Relaxed structures from a DFT study of the etch step (*O)2SiF2 + H2O(g) → (*O)SiF2(OH) + *OH (H2O breaking the Si-O back bond; once the site has reacted with 1 HF) on α-cristobalite SiO2(101) with 4.9 F per nm²

They can include metastable forms, forms that only their symmetry keeps from distorting, and reference structures, such as a clean host or a free molecule. Many lattices were held, and may come from another functional. Learned potentials proposed many of the starting structures, and made any amorphous part.

A slab (9 F, 11 H, 57 O and 32 Si atoms), relaxed in r2SCAN+rVV10 with the first 40 atoms held:
109
Lattice="12.8567 0 0 -2.0524 12.6918 0 0 0 22.5" pbc="T T F"
H 7.08 2.814 6
H 3.353 5.987 6
H -0.375 9.16 6
H 8.755 12.333 6
H 1.73 0.184 6.474
H 10.859 3.357 6.474
H 7.132 6.53 6.474
H 3.405 9.703 6.474
O 5.86 1.102 7.332
O 2.133 4.275 7.332
O 11.262 7.448 7.332
O 7.535 10.621 7.332
Si 6.589 2.542 7.355
Si 2.862 5.715 7.355
Si -0.866 8.888 7.355
Si 8.264 12.061 7.355
Si 2.254 0.295 7.843
O 9.267 0.518 7.774
Si 11.383 3.467 7.843
O 5.539 3.691 7.774
Si 7.656 6.64 7.843
O 1.812 6.864 7.774
Si 3.929 9.813 7.843
O 10.941 10.037 7.774
O 0 2.816 7.898
O 9.129 5.989 7.898
O 5.402 9.162 7.898
O 1.675 12.335 7.898
Si 5.232 0.017 8.345
O 2.383 1.84 8.29
Si 1.505 3.19 8.345
O 11.512 5.013 8.29
Si 10.634 6.363 8.345
O 7.785 8.186 8.29
Si 6.907 9.536 8.345
O 4.058 11.358 8.29
O 7.806 2.577 8.414
O 4.078 5.75 8.414
O 0.351 8.923 8.414
O 9.481 12.096 8.414
Si 9.103 1.717 8.846
Si 5.378 4.892 8.847
Si 1.65 8.067 8.844
Si 10.78 11.239 8.845
O 10.407 2.675 8.866
O 6.683 5.844 8.867
O 2.955 9.018 8.868
O -0.772 12.193 8.867
O 5.267 0.64 9.836
O 1.528 3.813 9.837
O 10.661 6.99 9.836
O 6.927 10.172 9.83
O 8.9 1.121 10.327
O 5.177 4.304 10.337
O 1.442 7.481 10.333
O 10.587 10.646 10.332
O 5.817 8.258 11.241
Si 4.7 0.402 11.323
O 0.158 2.118 11.292
Si 0.934 3.535 11.311
O 9.308 5.326 11.331
Si 10.095 6.739 11.326
Si 6.362 9.792 11.291
O 1.997 11.619 11.398
O 3.544 1.497 11.634
O 5.135 10.787 11.642
O -0.098 4.71 11.706
O 9.072 7.917 11.727
Si 9.484 1.298 11.821
Si 5.759 4.38 11.844
Si 2.063 7.618 11.818
Si -1.673 10.824 11.825
O 10.933 0.598 11.936
O 7.242 3.741 11.91
O 3.545 6.976 11.853
O -0.192 10.182 11.907
O 9.681 2.866 12.182
O -1.544 12.381 12.234
Si 12.445 1.004 12.31
Si 8.748 4.17 12.301
Si 5.067 7.283 12.279
O 2.191 9.163 12.276
Si 1.32 10.514 12.348
O 5.859 0.637 12.406
O 2.131 3.554 12.397
O 5.878 5.903 12.366
O 11.314 6.764 12.387
O 7.553 9.935 12.378
H 4.75 10.66 12.518
Si 3.427 2.664 12.747
O 8.464 0.604 12.841
O 4.757 3.565 12.801
Si -0.237 5.907 12.78
O 1.085 6.824 12.822
Si 8.881 9.12 12.787
O 10.185 10.063 12.833
Si 7.02 0.507 13.505
F 5.077 7.992 13.691
F 12.514 1.595 13.768
F 8.789 4.703 13.783
F 1.344 11.05 13.829
F 3.237 2.024 14.168
F -0.441 5.312 14.218
F 8.682 8.528 14.229
F 4.76 11.796 14.207
F 6.793 1.655 14.55
O 9.043 0.128 15.626
H 9.164 0.864 16.234
H 6.732 12.08 16.185

A slab (9 F, 11 H, 57 O and 32 Si atoms), relaxed in r2SCAN+rVV10 with the first 40 atoms held:
109
Lattice="12.8567 0 0 -2.0524 12.6918 0 0 0 22.5" pbc="T T F"
H 7.08 2.814 6
H 3.353 5.987 6
H -0.375 9.16 6
H 8.755 12.333 6
H 1.73 0.184 6.474
H 10.859 3.357 6.474
H 7.132 6.53 6.474
H 3.405 9.703 6.474
O 5.86 1.102 7.332
O 2.133 4.275 7.332
O 11.262 7.448 7.332
O 7.535 10.621 7.332
Si 6.589 2.542 7.355
Si 2.862 5.715 7.355
Si -0.866 8.888 7.355
Si 8.264 12.061 7.355
Si 2.254 0.295 7.843
O 9.267 0.518 7.774
Si 11.383 3.467 7.843
O 5.539 3.691 7.774
Si 7.656 6.64 7.843
O 1.812 6.864 7.774
Si 3.929 9.813 7.843
O 10.941 10.037 7.774
O 0 2.816 7.898
O 9.129 5.989 7.898
O 5.402 9.162 7.898
O 1.675 12.335 7.898
Si 5.232 0.017 8.345
O 2.383 1.84 8.29
Si 1.505 3.19 8.345
O 11.512 5.013 8.29
Si 10.634 6.363 8.345
O 7.785 8.186 8.29
Si 6.907 9.536 8.345
O 4.058 11.358 8.29
O 7.806 2.577 8.414
O 4.078 5.75 8.414
O 0.351 8.923 8.414
O 9.481 12.096 8.414
Si 9.101 1.716 8.848
Si 1.651 8.065 8.841
Si 10.779 11.239 8.844
O 10.407 2.674 8.867
Si 5.377 4.891 8.85
O 6.684 5.842 8.867
O 2.954 9.02 8.868
O -0.774 12.195 8.867
O 1.528 3.877 9.803
O 10.65 6.982 9.84
O 6.944 10.163 9.829
O 5.263 0.629 9.851
O 8.89 1.118 10.327
O 5.177 4.308 10.345
O 1.452 7.463 10.325
O 10.599 10.635 10.329
O 5.873 8.238 11.24
Si 4.663 0.405 11.33
Si 1.032 3.618 11.31
Si 10.131 6.717 11.345
Si 6.369 9.786 11.287
O 0.414 2.133 11.365
O 9.433 5.261 11.392
O 1.906 11.644 11.37
O 11.127 0.648 11.64
O 3.546 1.543 11.646
O 5.15 10.762 11.648
O -0.066 4.717 11.738
Si 9.614 1.214 11.768
O 7.303 3.757 11.829
Si 5.817 4.373 11.832
O 3.584 6.977 11.824
Si 2.103 7.616 11.797
O 9.076 7.872 11.759
Si -1.644 10.79 11.816
O -0.187 10.097 11.907
Si 12.574 0.99 12.249
O 9.678 2.761 12.242
O 2.237 9.169 12.218
O -1.447 12.341 12.226
O 2.294 3.766 12.305
Si 8.798 4.102 12.32
Si 5.102 7.274 12.272
Si 1.322 10.485 12.317
O 5.906 5.891 12.373
O 11.373 6.812 12.376
O 7.578 9.957 12.374
O 5.809 0.558 12.463
H 5.007 10.974 12.589
Si 3.468 2.748 12.724
O 4.878 3.513 12.823
Si -0.196 5.938 12.792
O 1.138 6.838 12.827
Si 8.893 9.104 12.786
O 10.19 10.057 12.826
O 8.825 0.329 12.862
H 7.069 12.114 12.997
F 12.451 1.5 13.733
F 5.098 7.98 13.687
F 8.785 4.63 13.802
F 1.373 10.995 13.809
Si 6.243 0.421 14.004
F 3.115 2.175 14.141
F -0.413 5.365 14.236
F 8.674 8.548 14.239
O 4.895 11.657 14.229
F 7.105 1.657 14.431
F 4.989 0.44 14.957
H 4.55 11.124 14.953

A slab (9 F, 11 H, 57 O and 32 Si atoms), relaxed in r2SCAN+rVV10 with the first 40 atoms held:
109
Lattice="12.8567 0 0 -2.0524 12.6918 0 0 0 22.5" pbc="T T F"
H 7.08 2.814 6
H 3.353 5.987 6
H -0.375 9.16 6
H 8.755 12.333 6
H 1.73 0.184 6.474
H 10.859 3.357 6.474
H 7.132 6.53 6.474
H 3.405 9.703 6.474
O 5.86 1.102 7.332
O 2.133 4.275 7.332
O 11.262 7.448 7.332
O 7.535 10.621 7.332
Si 6.589 2.542 7.355
Si 2.862 5.715 7.355
Si -0.866 8.888 7.355
Si 8.264 12.061 7.355
Si 2.254 0.295 7.843
O 9.267 0.518 7.774
Si 11.383 3.467 7.843
O 5.539 3.691 7.774
Si 7.656 6.64 7.843
O 1.812 6.864 7.774
Si 3.929 9.813 7.843
O 10.941 10.037 7.774
O 0 2.816 7.898
O 9.129 5.989 7.898
O 5.402 9.162 7.898
O 1.675 12.335 7.898
Si 5.232 0.017 8.345
O 2.383 1.84 8.29
Si 1.505 3.19 8.345
O 11.512 5.013 8.29
Si 10.634 6.363 8.345
O 7.785 8.186 8.29
Si 6.907 9.536 8.345
O 4.058 11.358 8.29
O 7.806 2.577 8.414
O 4.078 5.75 8.414
O 0.351 8.923 8.414
O 9.481 12.096 8.414
Si 9.102 1.717 8.847
Si 5.378 4.891 8.846
Si 1.65 8.066 8.844
Si 10.78 11.24 8.843
O 10.408 2.671 8.866
O 6.681 5.846 8.868
O 2.954 9.025 8.874
O -0.77 12.193 8.866
O 5.266 0.644 9.835
O 1.531 3.813 9.837
O 10.649 6.999 9.833
O 6.941 10.156 9.832
O 8.885 1.124 10.332
O 5.175 4.289 10.33
O 1.457 7.473 10.331
O 10.593 10.649 10.328
Si 4.76 0.413 11.345
O 0.257 2.077 11.324
Si 0.973 3.522 11.324
O 9.351 5.289 11.311
Si 10.092 6.728 11.326
O 5.758 8.319 11.295
Si 6.387 9.819 11.312
O 2.145 11.594 11.459
O 3.588 1.468 11.702
O -0.073 4.679 11.733
H 4.316 10.501 11.723
O 5.211 10.861 11.719
O 10.996 0.606 11.832
Si 9.538 1.28 11.8
Si 5.789 4.38 11.824
Si 2.083 7.594 11.817
O 9.039 7.866 11.761
O -0.114 10.196 11.808
Si -1.625 10.784 11.808
O 7.268 3.732 11.865
O 3.556 6.937 11.86
O 9.689 2.839 12.206
Si 12.488 0.965 12.318
Si 8.767 4.154 12.291
O 5.923 5.912 12.314
Si 5.072 7.27 12.305
O 2.252 9.148 12.255
O 7.62 9.965 12.341
Si 1.368 10.495 12.346
O -1.519 12.329 12.267
O 5.964 0.671 12.373
O 2.193 3.575 12.384
O 11.327 6.751 12.368
Si 3.47 2.679 12.774
O 4.807 3.57 12.806
Si -0.231 5.897 12.783
O 1.086 6.827 12.82
Si 8.916 9.115 12.798
O 10.31 9.917 12.79
O 8.596 0.509 12.864
Si 7.11 0.55 13.477
F 12.507 1.573 13.768
F 8.784 4.707 13.763
F 5.072 7.897 13.75
F 1.321 10.996 13.836
H 7.84 11.941 14.144
F 3.268 2.078 14.21
F -0.438 5.326 14.229
F 8.679 8.544 14.24
F 7.008 1.816 14.406
O 8.738 11.69 14.387
F 4.858 11.982 14.388
H 8.755 11.705 15.349

A slab (9 F, 11 H, 57 O and 32 Si atoms), relaxed in r2SCAN+rVV10 with the first 40 atoms held:
109
Lattice="12.8567 0 0 -2.0524 12.6918 0 0 0 22.5" pbc="T T F"
H 7.08 2.814 6
H 3.353 5.987 6
H -0.375 9.16 6
H 8.755 12.333 6
H 1.73 0.184 6.474
H 10.859 3.357 6.474
H 7.132 6.53 6.474
H 3.405 9.703 6.474
O 5.86 1.102 7.332
O 2.133 4.275 7.332
O 11.262 7.448 7.332
O 7.535 10.621 7.332
Si 6.589 2.542 7.355
Si 2.862 5.715 7.355
Si -0.866 8.888 7.355
Si 8.264 12.061 7.355
Si 2.254 0.295 7.843
O 9.267 0.518 7.774
Si 11.383 3.467 7.843
O 5.539 3.691 7.774
Si 7.656 6.64 7.843
O 1.812 6.864 7.774
Si 3.929 9.813 7.843
O 10.941 10.037 7.774
O 0 2.816 7.898
O 9.129 5.989 7.898
O 5.402 9.162 7.898
O 1.675 12.335 7.898
Si 5.232 0.017 8.345
O 2.383 1.84 8.29
Si 1.505 3.19 8.345
O 11.512 5.013 8.29
Si 10.634 6.363 8.345
O 7.785 8.186 8.29
Si 6.907 9.536 8.345
O 4.058 11.358 8.29
O 7.806 2.577 8.414
O 4.078 5.75 8.414
O 0.351 8.923 8.414
O 9.481 12.096 8.414
Si 9.105 1.715 8.848
Si 5.378 4.893 8.847
Si 1.65 8.067 8.844
Si 10.78 11.239 8.844
O 10.405 2.677 8.863
O 6.683 5.844 8.867
O 2.955 9.018 8.868
O -0.772 12.193 8.867
O 5.264 0.644 9.835
O 1.53 3.822 9.833
O 10.665 6.991 9.834
O 6.911 10.172 9.832
O 8.926 1.097 10.322
O 5.172 4.308 10.337
O 1.438 7.483 10.333
O 10.586 10.648 10.333
Si 4.668 0.414 11.312
O 0.137 2.147 11.286
Si 0.923 3.559 11.303
O 9.251 5.385 11.34
Si 10.08 6.772 11.321
O 5.803 8.269 11.253
Si 6.348 9.804 11.298
O 1.96 11.634 11.381
O 3.518 1.518 11.608
O -0.104 4.741 11.686
O 9.086 7.98 11.696
O 5.124 10.799 11.667
Si 9.489 1.325 11.822
Si 5.743 4.39 11.848
Si 2.051 7.631 11.821
Si -1.68 10.844 11.826
O 7.225 3.749 11.924
O 3.53 6.985 11.866
O -0.209 10.184 11.928
O 10.935 0.623 11.989
O 9.684 2.912 12.075
O -1.532 12.406 12.206
Si 12.455 1.027 12.311
Si 8.737 4.187 12.281
Si 5.054 7.294 12.29
O 2.182 9.178 12.267
Si 1.308 10.526 12.347
O 5.809 0.647 12.417
O 2.111 3.57 12.399
O 5.862 5.911 12.37
O 11.291 6.776 12.392
O 7.537 9.954 12.387
H 4.786 10.691 12.566
Si 3.406 2.673 12.736
O 8.44 0.643 12.82
O 4.737 3.571 12.799
Si -0.253 5.924 12.773
O 1.062 6.849 12.826
Si 8.875 9.154 12.784
O 10.162 10.12 12.846
Si 6.998 0.575 13.483
F 5.064 7.996 13.704
F 12.593 1.61 13.773
F 8.808 4.671 13.782
F 1.352 11.072 13.824
F 3.216 2.015 14.149
F -0.457 5.306 14.203
F 8.693 8.527 14.212
F 4.809 11.9 14.262
F 6.817 1.744 14.513
O 9.966 2.027 14.97
H 10.899 2.212 15.119
H 9.506 2.806 15.301

A slab (9 F, 11 H, 57 O and 32 Si atoms), relaxed in r2SCAN+rVV10 with the first 40 atoms held:
109
Lattice="12.8567 0 0 -2.0524 12.6918 0 0 0 22.5" pbc="T T F"
H 7.08 2.814 6
H 3.353 5.987 6
H -0.375 9.16 6
H 8.755 12.333 6
H 1.73 0.184 6.474
H 10.859 3.357 6.474
H 7.132 6.53 6.474
H 3.405 9.703 6.474
O 5.86 1.102 7.332
O 2.133 4.275 7.332
O 11.262 7.448 7.332
O 7.535 10.621 7.332
Si 6.589 2.542 7.355
Si 2.862 5.715 7.355
Si -0.866 8.888 7.355
Si 8.264 12.061 7.355
Si 2.254 0.295 7.843
O 9.267 0.518 7.774
Si 11.383 3.467 7.843
O 5.539 3.691 7.774
Si 7.656 6.64 7.843
O 1.812 6.864 7.774
Si 3.929 9.813 7.843
O 10.941 10.037 7.774
O 0 2.816 7.898
O 9.129 5.989 7.898
O 5.402 9.162 7.898
O 1.675 12.335 7.898
Si 5.232 0.017 8.345
O 2.383 1.84 8.29
Si 1.505 3.19 8.345
O 11.512 5.013 8.29
Si 10.634 6.363 8.345
O 7.785 8.186 8.29
Si 6.907 9.536 8.345
O 4.058 11.358 8.29
O 7.806 2.577 8.414
O 4.078 5.75 8.414
O 0.351 8.923 8.414
O 9.481 12.096 8.414
Si 9.102 1.717 8.845
Si 5.378 4.894 8.845
Si 1.65 8.066 8.846
Si 10.78 11.238 8.848
O 10.407 2.669 8.869
O 6.681 5.847 8.866
O 2.953 9.022 8.865
O -0.772 12.193 8.864
O 5.298 0.622 9.849
O 1.52 3.826 9.831
O 10.645 7.017 9.825
O 6.988 10.149 9.827
O 8.866 1.106 10.328
O 5.178 4.301 10.33
O 1.447 7.479 10.332
O 10.586 10.658 10.337
H 5.385 11.894 10.875
Si 4.666 0.468 11.329
O 0.127 2.196 11.327
Si 0.91 3.608 11.31
O 9.2 5.444 11.313
Si 10.027 6.836 11.307
Si 6.317 9.95 11.284
O 5.543 8.532 11.352
O 1.884 11.728 11.407
O 5.238 11.147 11.47
O 3.594 1.653 11.589
O -0.106 4.811 11.663
O 9.035 8.049 11.674
Si 9.471 1.386 11.813
Si 5.74 4.497 11.835
Si 2.012 7.676 11.836
Si -1.704 10.868 11.84
O 10.909 0.678 11.932
O 7.203 3.823 11.97
O 3.471 6.998 11.966
O -0.229 10.224 11.96
O 9.664 2.971 12.066
O 5.888 6.059 12.212
O 2.169 9.238 12.211
O -1.571 12.437 12.204
Si 12.423 1.059 12.324
Si 8.724 4.259 12.287
Si 4.988 7.388 12.338
O 5.822 0.643 12.433
O 2.102 3.638 12.4
O 11.228 6.813 12.388
O 7.478 10.007 12.4
Si 1.29 10.575 12.359
Si 3.427 2.788 12.734
O 4.713 3.75 12.825
Si -0.303 5.98 12.763
O 0.98 6.948 12.835
Si 8.824 9.21 12.796
O 10.142 10.13 12.845
O 8.447 0.76 12.874
Si 6.994 0.576 13.516
F 12.496 1.617 13.793
F 8.851 4.743 13.777
F 5.07 7.921 13.816
F 1.362 11.082 13.848
F 3.257 2.09 14.13
F -0.497 5.338 14.181
F 8.636 8.512 14.19
F 4.926 11.914 14.317
F 6.754 1.728 14.556
H 7.258 11.339 14.707
O 8.213 11.472 14.704
H 8.478 11.352 15.622

A slab (9 F, 11 H, 57 O and 32 Si atoms), relaxed in r2SCAN+rVV10 with the first 40 atoms held:
109
Lattice="12.8567 0 0 -2.0524 12.6918 0 0 0 22.5" pbc="T T F"
H 7.08 2.814 6
H 3.353 5.987 6
H -0.375 9.16 6
H 8.755 12.333 6
H 1.73 0.184 6.474
H 10.859 3.357 6.474
H 7.132 6.53 6.474
H 3.405 9.703 6.474
O 5.86 1.102 7.332
O 2.133 4.275 7.332
O 11.262 7.448 7.332
O 7.535 10.621 7.332
Si 6.589 2.542 7.355
Si 2.862 5.715 7.355
Si -0.866 8.888 7.355
Si 8.264 12.061 7.355
Si 2.254 0.295 7.843
O 9.267 0.518 7.774
Si 11.383 3.467 7.843
O 5.539 3.691 7.774
Si 7.656 6.64 7.843
O 1.812 6.864 7.774
Si 3.929 9.813 7.843
O 10.941 10.037 7.774
O 0 2.816 7.898
O 9.129 5.989 7.898
O 5.402 9.162 7.898
O 1.675 12.335 7.898
Si 5.232 0.017 8.345
O 2.383 1.84 8.29
Si 1.505 3.19 8.345
O 11.512 5.013 8.29
Si 10.634 6.363 8.345
O 7.785 8.186 8.29
Si 6.907 9.536 8.345
O 4.058 11.358 8.29
O 7.806 2.577 8.414
O 4.078 5.75 8.414
O 0.351 8.923 8.414
O 9.481 12.096 8.414
Si 9.101 1.716 8.848
Si 5.378 4.892 8.846
Si 1.651 8.066 8.843
Si 10.781 11.238 8.847
O 10.408 2.67 8.868
O 6.683 5.844 8.866
O 2.955 9.019 8.867
O -0.775 12.196 8.867
O 5.255 0.659 9.827
O 1.549 3.838 9.826
O 10.67 7.001 9.83
O 6.919 10.179 9.827
O 8.891 1.125 10.341
O 5.18 4.296 10.333
O 1.448 7.468 10.327
O 10.599 10.641 10.335
O 5.801 8.284 11.232
Si 4.652 0.377 11.298
O 0.282 2.129 11.319
Si 1.005 3.572 11.32
O 9.356 5.329 11.335
Si 10.123 6.752 11.328
Si 6.364 9.808 11.296
O 1.882 11.617 11.265
O 3.54 1.489 11.687
O -0.052 4.72 11.725
O 9.097 7.923 11.737
O 5.183 10.835 11.699
O 11.035 0.625 11.819
Si 9.575 1.305 11.792
Si 5.797 4.383 11.827
O 3.56 6.969 11.845
Si 2.085 7.623 11.806
Si -1.659 10.806 11.83
O 7.286 3.755 11.86
O -0.201 10.119 11.94
H 6.709 0.293 12.127
O 9.725 2.868 12.174
O 2.221 9.177 12.221
O -1.476 12.364 12.22
Si 12.532 0.999 12.285
Si 8.783 4.17 12.29
O 5.907 5.912 12.331
Si 5.081 7.286 12.27
Si 1.324 10.508 12.287
O 5.812 0.512 12.42
O 2.22 3.625 12.383
O 11.35 6.781 12.378
O 7.562 9.932 12.379
H 5.025 10.908 12.658
Si 3.477 2.69 12.768
O 4.832 3.552 12.807
Si -0.205 5.926 12.788
O 1.111 6.851 12.83
Si 8.889 9.123 12.801
O 10.176 10.089 12.844
O 8.626 0.559 12.864
F 5.1 7.97 13.692
F 1.431 11.1 13.747
F 12.515 1.549 13.76
F 8.802 4.685 13.775
F 3.255 2.091 14.202
F -0.42 5.339 14.227
F 8.69 8.528 14.238
O 5.142 11.669 14.419
H 4.272 12.09 14.385
Si 6.42 12.659 14.358
F 7.695 11.831 14.735
F 8.331 1.164 15.361

A slab (9 F, 11 H, 57 O and 32 Si atoms), relaxed in r2SCAN+rVV10 with the first 40 atoms held:
109
Lattice="12.8567 0 0 -2.0524 12.6918 0 0 0 22.5" pbc="T T F"
H 7.08 2.814 6
H 3.353 5.987 6
H -0.375 9.16 6
H 8.755 12.333 6
H 1.73 0.184 6.474
H 10.859 3.357 6.474
H 7.132 6.53 6.474
H 3.405 9.703 6.474
O 5.86 1.102 7.332
O 2.133 4.275 7.332
O 11.262 7.448 7.332
O 7.535 10.621 7.332
Si 6.589 2.542 7.355
Si 2.862 5.715 7.355
Si -0.866 8.888 7.355
Si 8.264 12.061 7.355
Si 2.254 0.295 7.843
O 9.267 0.518 7.774
Si 11.383 3.467 7.843
O 5.539 3.691 7.774
Si 7.656 6.64 7.843
O 1.812 6.864 7.774
Si 3.929 9.813 7.843
O 10.941 10.037 7.774
O 0 2.816 7.898
O 9.129 5.989 7.898
O 5.402 9.162 7.898
O 1.675 12.335 7.898
Si 5.232 0.017 8.345
O 2.383 1.84 8.29
Si 1.505 3.19 8.345
O 11.512 5.013 8.29
Si 10.634 6.363 8.345
O 7.785 8.186 8.29
Si 6.907 9.536 8.345
O 4.058 11.358 8.29
O 7.806 2.577 8.414
O 4.078 5.75 8.414
O 0.351 8.923 8.414
O 9.481 12.096 8.414
Si 9.1 1.715 8.849
Si 5.377 4.892 8.847
Si 1.65 8.065 8.843
Si 10.78 11.238 8.847
O 10.406 2.67 8.869
O 6.683 5.844 8.867
O 2.955 9.019 8.867
O -0.775 12.195 8.866
O 5.253 0.645 9.835
O 1.548 3.848 9.821
O 10.66 6.997 9.833
O 6.945 10.178 9.827
O 8.882 1.109 10.332
O 5.177 4.302 10.336
O 1.447 7.463 10.326
O 10.595 10.639 10.334
O 5.77 8.288 11.214
O 1.818 11.615 11.246
Si 4.629 0.354 11.294
O 0.35 2.117 11.337
Si 1.025 3.581 11.322
O 9.393 5.289 11.342
Si 10.12 6.733 11.331
Si 6.348 9.802 11.28
O 11.075 0.637 11.722
O 3.558 1.508 11.672
O -0.051 4.707 11.736
O 9.075 7.89 11.745
O 5.1 10.722 11.719
H 5.112 11.692 11.729
Si 9.587 1.258 11.778
O 7.292 3.768 11.849
Si 5.806 4.391 11.826
Si 2.074 7.621 11.809
Si -1.677 10.791 11.835
O 3.548 6.968 11.861
O -0.227 10.086 11.955
O 9.697 2.813 12.207
O 2.204 9.177 12.219
O -1.474 12.344 12.235
O 5.876 0.39 12.326
Si 12.546 0.99 12.268
Si 8.792 4.141 12.298
O 5.902 5.922 12.333
Si 5.07 7.292 12.268
Si 1.294 10.498 12.282
O 2.254 3.664 12.368
O 11.35 6.781 12.376
O 7.535 9.916 12.375
O 8.726 0.407 12.835
Si 3.491 2.706 12.756
O 4.858 3.546 12.814
Si -0.212 5.921 12.793
O 1.103 6.846 12.833
Si 8.864 9.103 12.796
O 10.146 10.072 12.835
H 5.821 0.04 13.227
F 12.468 1.532 13.744
F 5.108 7.992 13.684
F 1.42 11.114 13.73
F 8.808 4.669 13.779
H 5.096 10.872 13.949
F 3.25 2.093 14.181
F -0.431 5.337 14.232
F 8.656 8.516 14.235
Si 6.494 12.564 14.344
O 5.153 11.68 14.476
F 7.794 11.781 14.759
F 8.378 1.095 15.31

A slab (9 F, 11 H, 57 O and 32 Si atoms), relaxed in r2SCAN+rVV10 with the first 40 atoms held:
109
Lattice="12.8567 0 0 -2.0524 12.6918 0 0 0 22.5" pbc="T T F"
H 7.08 2.814 6
H 3.353 5.987 6
H -0.375 9.16 6
H 8.755 12.333 6
H 1.73 0.184 6.474
H 10.859 3.357 6.474
H 7.132 6.53 6.474
H 3.405 9.703 6.474
O 5.86 1.102 7.332
O 2.133 4.275 7.332
O 11.262 7.448 7.332
O 7.535 10.621 7.332
Si 6.589 2.542 7.355
Si 2.862 5.715 7.355
Si -0.866 8.888 7.355
Si 8.264 12.061 7.355
Si 2.254 0.295 7.843
O 9.267 0.518 7.774
Si 11.383 3.467 7.843
O 5.539 3.691 7.774
Si 7.656 6.64 7.843
O 1.812 6.864 7.774
Si 3.929 9.813 7.843
O 10.941 10.037 7.774
O 0 2.816 7.898
O 9.129 5.989 7.898
O 5.402 9.162 7.898
O 1.675 12.335 7.898
Si 5.232 0.017 8.345
O 2.383 1.84 8.29
Si 1.505 3.19 8.345
O 11.512 5.013 8.29
Si 10.634 6.363 8.345
O 7.785 8.186 8.29
Si 6.907 9.536 8.345
O 4.058 11.358 8.29
O 7.806 2.577 8.414
O 4.078 5.75 8.414
O 0.351 8.923 8.414
O 9.481 12.096 8.414
Si 9.099 1.715 8.849
Si 5.377 4.891 8.848
Si 1.651 8.066 8.844
Si 10.78 11.238 8.845
O 10.407 2.669 8.87
O 6.683 5.844 8.866
O 2.956 9.019 8.867
O -0.775 12.195 8.867
O 5.255 0.658 9.825
O 1.552 3.843 9.823
O 10.67 7.003 9.83
O 6.926 10.19 9.821
O 8.889 1.12 10.344
O 5.184 4.3 10.338
O 1.459 7.471 10.332
O 10.59 10.64 10.331
O 5.842 8.285 11.235
Si 4.72 0.38 11.325
O 0.359 2.098 11.329
Si 1.046 3.558 11.326
O 9.423 5.282 11.334
Si 10.152 6.724 11.332
Si 6.394 9.813 11.294
O 1.963 11.611 11.317
O 11.082 0.626 11.747
O 3.592 1.475 11.728
O 5.209 10.828 11.714
Si 9.607 1.273 11.78
O 7.312 3.761 11.832
Si 5.821 4.382 11.824
O -0.032 4.679 11.756
O 3.591 6.975 11.831
Si 2.108 7.616 11.807
O 9.1 7.863 11.773
Si -1.628 10.779 11.811
O -0.16 10.111 11.86
H 6.774 0.23 12.172
O 9.725 2.825 12.209
O 2.241 9.162 12.25
O -1.46 12.329 12.238
Si 12.565 0.975 12.273
Si 8.806 4.145 12.288
O 5.935 5.913 12.331
Si 5.109 7.286 12.262
Si 1.346 10.499 12.295
O 5.899 0.566 12.404
O 2.275 3.634 12.368
O 11.393 6.772 12.364
O 7.618 9.938 12.35
H 5.071 10.883 12.677
Si 3.52 2.692 12.785
O 4.874 3.556 12.824
Si -0.175 5.908 12.794
O 1.151 6.818 12.829
Si 8.922 9.101 12.795
O 10.24 10.021 12.832
O 8.727 0.468 12.88
F 12.498 1.524 13.747
F 5.125 7.972 13.688
F 8.809 4.677 13.769
F 1.35 11.052 13.771
F 3.263 2.134 14.23
F -0.404 5.351 14.243
F 8.681 8.557 14.25
Si 6.8 12.489 14.335
O 5.665 11.338 14.393
F 8.246 11.902 14.549
H 5.568 10.775 15.165
F 8.632 0.868 15.459
